Relaxed structures from a DFT study of gaseous SiI2; name: diiodosilylene

They can include metastable forms and fragments. An ion may have rearranged or come apart. Learned potentials proposed many of the starting structures.

The neutral form of SiI2 (2 I and 1 Si atoms, singlet), relaxed in ωB97X-D3(BJ):
3
pbc="F F F"
Si -0.544 0.255 -0.842
I 1.314 -1.313 -0.611
I -0.77 1.058 1.453

The cation of SiI2 (2 I and 1 Si atoms, charge +1, doublet), relaxed in ωB97X-D3(BJ):
3
pbc="F F F"
Si -0.41 0.203 -0.581
I 1.286 -1.354 -0.91
I -0.875 1.151 1.491

The anion of SiI2 (2 I and 1 Si atoms, charge -1, doublet), relaxed in ωB97X-D3(BJ):
3
pbc="F F F"
Si -0.591 0.27 -0.917
I 1.388 -1.352 -0.604
I -0.797 1.082 1.521
